Relaxed structures: P41212 SiO2(001) on P43212 Y2Ge2O7(001)

2 cells of SiO2(001) on 1 of Y2Ge2O7(001), with [1-10] along [100]; the film is strained by −2.9% and −2.9% in the plane and +0.3% along its normal. The learned potential PET-MAD placed the film on the substrate, for up to three pairs of terminations. DFT then relaxed up to 6 Å on each side of the interface, with the rest of the substrate held and the rest of the film rigid, and the same atoms of each slab alone.

The interface (12 Ge, 86 O, 22 Si and 12 Y atoms), relaxed in r2SCAN+rVV10:
132
Lattice="6.7994 0 0 0 6.7994 0 0 0 51.84" pbc="T T F"
O 4.925 4.329 6.72
O 3.517 1.601 7.16
Y 4.157 6.213 7.424
Ge 3.965 3.221 7.692
O 2.838 4.617 8.21
O 4.879 2.674 9.169
O 4.721 6.166 9.501
O 0.413 4.547 10.186
O 0.568 0.327 10.276
Y 2.503 5.666 10.39
Ge 6.141 5.892 10.496
Ge 4.099 2.351 10.721
Y 0.832 2.493 10.765
O 2.88 3.585 10.876
O 2.958 1.055 11.165
O 5.568 2.26 11.651
O 5.393 5.604 12.083
O 2.385 5.554 12.674
O 1.097 2.971 13
Y 2.398 0.845 13.538
Ge 2.36 4.078 13.599
O 0.214 0.526 13.683
O 3.614 2.873 13.652
Ge 5.76 6.121 13.735
Y 5.798 2.554 13.796
O 4.497 0.428 14.334
O 5.827 4.652 14.664
O 2.056 4.743 15.214
O 2.148 0.973 15.766
O 6.371 2.303 16.095
Y 4.245 1.001 16.633
Ge 0.678 1.04 16.694
O 6.273 6.585 16.746
O 3.926 3.186 16.777
Ge 2.722 4.439 16.83
Y 5.954 4.401 16.891
O 3.828 5.702 17.429
O 1.252 4.372 17.758
O 1.344 1.344 18.309
O 4.372 1.252 18.86
O 5.702 3.828 19.189
Y 4.401 5.954 19.728
Ge 4.439 2.722 19.788
O 3.186 3.926 19.841
Ge 1.04 0.678 19.925
O 6.585 6.273 19.872
Y 1.001 4.245 19.986
O 2.284 6.348 20.549
O 0.999 2.112 20.913
O 4.796 2.169 21.411
O 4.657 5.888 21.864
O 0.426 4.437 22.304
Ge 6.093 5.696 22.838
Y 2.591 5.859 22.814
Ge 4.051 2.397 22.987
O 0.502 0.13 23.054
O 2.873 3.681 23.132
Y 0.904 2.326 23.229
O 2.932 1.122 23.417
O 5.485 2.321 23.975
O 5.13 5.267 24.243
O 0.863 2.612 25.772
Ge 5.334 5.509 25.981
Y 5.553 1.967 26.107
O 3.796 6.512 26.247
O 6.504 6.729 26.267
O 5.099 3.997 26.738
Si 1.364 2.596 27.293
O 2.375 1.398 27.622
Si 3.455 0.241 27.723
O 1.948 4.007 27.81
O 4.796 1.038 28.203
O 0.083 2.303 28.297
O 3.243 5.966 28.88
Si 6.046 1.262 29.207
Si 2.608 4.526 29.182
O 0.151 6.782 29.567
O 3.688 3.456 29.701
O 1.591 4.767 30.417
O 5.405 1.772 30.603
Si 0.501 5.866 30.856
Si 4.017 2.532 30.978
O 2.767 1.565 31.329
O 6.01 5.005 31.281
O 0.937 6.764 32.134
O 4.263 3.38 32.32
Si 1.817 1.24 32.618
Si 5.216 4.639 32.618
O 0.889 2.489 33.03
O 4.289 5.889 33.03
O 2.7 0.901 33.924
O 6.1 4.3 33.924
Si 0.549 3.37 34.336
Si 3.949 6.77 34.336
O 5.204 0.892 34.745
O 1.805 4.292 34.745
O 0.207 2.489 35.643
O 3.607 5.888 35.643
Si 6.081 1.237 36.054
Si 2.681 4.637 36.054
O 3.607 3.386 36.467
O 0.207 6.785 36.467
O 5.197 1.577 37.36
O 1.797 4.977 37.36
Si 3.949 2.507 37.775
Si 0.549 5.907 37.775
O 2.695 1.585 38.187
O 6.094 4.984 38.187
O 4.29 3.388 39.082
O 0.89 6.788 39.082
Si 1.817 1.24 39.494
Si 5.216 4.639 39.494
O 0.889 2.489 39.906
O 4.289 5.889 39.906
O 2.702 0.911 40.805
O 6.102 4.311 40.805
Si 0.565 3.388 41.202
Si 3.964 6.788 41.202
O 5.219 0.925 41.59
O 1.819 4.325 41.59
O 0.229 2.517 42.521
O 3.629 5.916 42.521
Si 6.102 1.258 42.911
Si 2.702 4.658 42.911
O 3.639 3.398 43.288
O 0.239 6.798 43.288
O 5.144 1.552 44.181
O 1.744 4.951 44.181
Si 3.675 2.174 44.331
Si 0.275 5.574 44.331
O 2.51 1.607 45.11
O 5.91 5.007 45.11

The strained slab of P41212 SiO2(001) alone (44 O and 22 Si atoms), relaxed in r2SCAN+rVV10:
66
Lattice="6.7994 0 0 0 6.7994 0 0 0 33.6" pbc="T T F"
O 0.323 2.462 7.37
Si 1.125 2.633 8.642
O 2.344 1.405 8.857
O 1.963 4.012 9.01
Si 3.542 0.554 9.284
O 5.012 1.093 9.294
O 3.441 5.914 9.888
O 0.338 2.451 10.117
Si 2.656 4.539 10.332
Si 6.116 1.304 10.497
O 0.1 6.722 10.783
O 3.725 3.461 10.896
O 1.756 4.927 11.618
O 5.258 1.617 11.841
Si 0.529 5.862 12.076
Si 3.983 2.539 12.196
O 2.713 1.592 12.522
O 6.089 4.932 12.525
O 0.918 6.773 13.363
O 4.247 3.391 13.528
Si 1.815 1.238 13.834
Si 5.215 4.638 13.834
O 0.888 2.488 14.246
O 4.287 5.888 14.246
O 2.699 0.899 15.14
O 6.099 4.299 15.14
Si 0.548 3.369 15.552
Si 3.947 6.769 15.552
O 5.203 0.891 15.961
O 1.803 4.291 15.961
O 0.206 2.488 16.859
O 3.606 5.887 16.859
Si 6.079 1.236 17.27
Si 2.679 4.636 17.27
O 3.605 3.385 17.683
O 0.205 6.784 17.683
O 5.195 1.576 18.576
O 1.796 4.976 18.576
Si 3.947 2.506 18.991
Si 0.547 5.905 18.991
O 2.693 1.584 19.403
O 6.093 4.983 19.403
O 4.288 3.387 20.298
O 0.889 6.787 20.298
Si 1.815 1.238 20.71
Si 5.215 4.638 20.71
O 0.888 2.488 21.122
O 4.287 5.888 21.122
O 2.701 0.91 22.021
O 6.101 4.31 22.021
Si 0.563 3.387 22.418
Si 3.963 6.787 22.418
O 5.218 0.924 22.806
O 1.818 4.324 22.806
O 0.227 2.515 23.738
O 3.627 5.915 23.738
Si 6.1 1.257 24.128
Si 2.701 4.657 24.128
O 3.637 3.397 24.504
O 0.237 6.796 24.504
O 5.142 1.551 25.397
O 1.742 4.95 25.397
Si 3.674 2.173 25.547
Si 0.274 5.572 25.547
O 2.509 1.606 26.326
O 5.908 5.006 26.326

The interface (12 Ge, 86 O, 22 Si and 12 Y atoms), relaxed in r2SCAN+rVV10:
132
Lattice="6.7994 0 0 0 6.7994 0 0 0 53.76" pbc="T T F"
O 4.925 4.329 7.068
O 3.517 1.601 7.508
Y 4.157 6.213 7.772
Ge 3.965 3.221 8.041
O 2.838 4.617 8.558
O 4.879 2.674 9.518
O 4.721 6.166 9.85
O 0.413 4.547 10.534
O 0.568 0.327 10.624
Y 2.503 5.666 10.738
Ge 6.141 5.892 10.845
Ge 4.099 2.351 11.069
Y 0.832 2.493 11.113
O 2.88 3.585 11.224
O 2.958 1.055 11.513
O 5.568 2.26 11.999
O 5.393 5.604 12.431
O 2.385 5.554 13.022
O 1.097 2.971 13.348
Y 2.398 0.845 13.886
Ge 2.36 4.078 13.947
O 0.214 0.526 14.031
O 3.614 2.873 14
Y 5.798 2.554 14.144
Ge 5.76 6.121 14.084
O 4.497 0.428 14.682
O 5.827 4.652 15.012
O 2.056 4.743 15.563
O 2.148 0.973 16.114
O 6.371 2.303 16.443
Ge 0.678 1.04 17.042
Y 4.245 1.001 16.981
O 3.926 3.186 17.125
O 6.273 6.585 17.095
Ge 2.722 4.439 17.178
Y 5.954 4.401 17.239
O 3.828 5.702 17.777
O 1.252 4.372 18.106
O 1.344 1.344 18.657
O 4.372 1.252 19.208
O 5.702 3.828 19.538
Ge 4.439 2.722 20.137
Y 4.401 5.954 20.076
O 3.186 3.926 20.189
O 6.585 6.273 20.22
Ge 1.04 0.678 20.273
Y 1.001 4.245 20.334
O 2.297 6.377 20.892
O 1.001 2.155 21.177
O 4.832 2.19 21.779
O 4.596 5.703 22.307
O 0.459 4.493 22.604
O 0.428 0.243 23.146
Ge 6.093 5.706 23.139
Y 2.502 5.876 23.26
Y 0.944 2.347 23.357
Ge 4.129 2.513 23.389
O 2.834 3.693 23.454
O 3.066 1.153 23.741
O 5.552 2.965 24.313
O 5.682 5.808 24.901
O 1.42 5.504 25.316
O 0.557 1.651 25.652
Ge 0.247 6.767 25.687
Y 6.746 3.863 26.129
O 6.473 6.122 27.301
O 1.388 3.566 27.591
Si 6.729 6.4 28.895
Si 1.953 4.113 28.962
O 3.532 4.536 28.988
O 0.37 1.129 29.163
O 1.079 5.406 29.414
O 5.379 6.15 29.736
O 1.86 3.043 30.173
Si 4.455 4.938 30.263
Si 1.134 1.665 30.499
O 5.416 3.711 30.71
O 2.205 0.566 30.956
O 3.617 5.336 31.587
O 0.123 1.856 31.74
Si 5.722 2.876 32.066
Si 2.425 6.285 32.127
O 4.443 1.996 32.473
O 1.134 5.391 32.505
O 6.09 3.793 33.346
O 2.793 0.28 33.484
Si 3.628 1.623 33.803
Si 0.229 5.023 33.803
O 2.701 2.873 34.214
O 6.101 6.273 34.214
O 4.512 1.284 35.108
O 1.113 4.684 35.108
Si 5.761 0.355 35.52
Si 2.361 3.754 35.52
O 0.217 1.276 35.929
O 3.616 4.676 35.929
O 2.019 2.873 36.827
O 5.419 6.272 36.827
Si 1.093 1.621 37.239
Si 4.493 5.021 37.239
O 2.019 0.37 37.651
O 5.418 3.77 37.651
O 0.209 1.961 38.544
O 3.609 5.361 38.544
Si 5.76 2.891 38.959
Si 2.361 6.29 38.959
O 4.507 1.969 39.372
O 1.107 5.368 39.372
O 2.702 0.372 40.266
O 6.102 3.772 40.266
Si 3.628 1.623 40.679
Si 0.229 5.023 40.679
O 2.701 2.873 41.09
O 6.101 6.273 41.09
O 4.508 1.284 41.99
O 1.108 4.684 41.99
Si 5.769 0.364 42.392
Si 2.369 3.764 42.392
O 0.223 1.285 42.806
O 3.623 4.685 42.806
O 2.04 2.871 43.694
O 5.44 6.271 43.694
Si 1.109 1.616 44.111
Si 4.509 5.016 44.111
O 1.993 0.326 44.51
O 5.393 3.725 44.51
O 0.26 2.052 45.418
O 3.659 5.452 45.418
Si 3.062 0.114 45.706
Si 6.461 3.514 45.706
O 3.511 1.172 46.682
O 0.111 4.572 46.682

The strained slab of P41212 SiO2(001) alone (44 O and 22 Si atoms), relaxed in r2SCAN+rVV10:
66
Lattice="6.7994 0 0 0 6.7994 0 0 0 33.6" pbc="T T F"
O 2.394 3.199 7.246
Si 2.405 4.069 8.481
O 1.183 5.237 8.68
O 0.446 1.212 8.9
O 3.725 4.983 8.937
Si 0.503 6.455 9.367
O 2.147 3.145 9.947
O 5.888 6.145 10.057
Si 1.192 1.915 10.166
Si 4.643 5.107 10.213
O 1.756 0.285 10.597
O 5.305 3.7 10.634
O 0.293 2.088 11.502
O 3.757 5.6 11.503
Si 5.761 2.885 11.926
Si 2.383 6.279 11.931
O 1.192 5.28 12.346
O 4.575 1.878 12.354
O 2.618 0.443 13.193
O 6.069 3.794 13.231
Si 3.639 1.616 13.633
Si 0.24 5.016 13.633
O 2.712 2.866 14.044
O 6.112 6.266 14.044
O 4.523 1.277 14.938
O 1.124 4.677 14.938
Si 5.772 0.347 15.35
Si 2.372 3.747 15.35
O 0.228 1.269 15.759
O 3.628 4.668 15.759
O 2.03 2.865 16.657
O 5.43 6.265 16.657
Si 1.104 1.614 17.069
Si 4.504 5.014 17.069
O 2.03 0.363 17.481
O 5.429 3.763 17.481
O 0.22 1.954 18.374
O 3.62 5.354 18.374
Si 5.771 2.884 18.789
Si 2.372 6.283 18.789
O 4.518 1.961 19.201
O 1.118 5.361 19.201
O 2.713 0.365 20.096
O 6.113 3.765 20.096
Si 3.639 1.616 20.509
Si 0.24 5.016 20.509
O 2.712 2.866 20.92
O 6.112 6.266 20.92
O 4.519 1.277 21.82
O 1.119 4.677 21.82
Si 5.78 0.357 22.222
Si 2.38 3.757 22.222
O 0.234 1.278 22.635
O 3.634 4.678 22.635
O 2.051 2.864 23.524
O 5.45 6.263 23.524
Si 1.12 1.609 23.94
Si 4.52 5.009 23.94
O 2.004 0.319 24.339
O 5.404 3.718 24.339
O 0.271 2.045 25.248
O 3.67 5.444 25.248
Si 3.073 0.107 25.535
Si 6.472 3.507 25.535
O 3.522 1.165 26.511
O 0.122 4.565 26.511
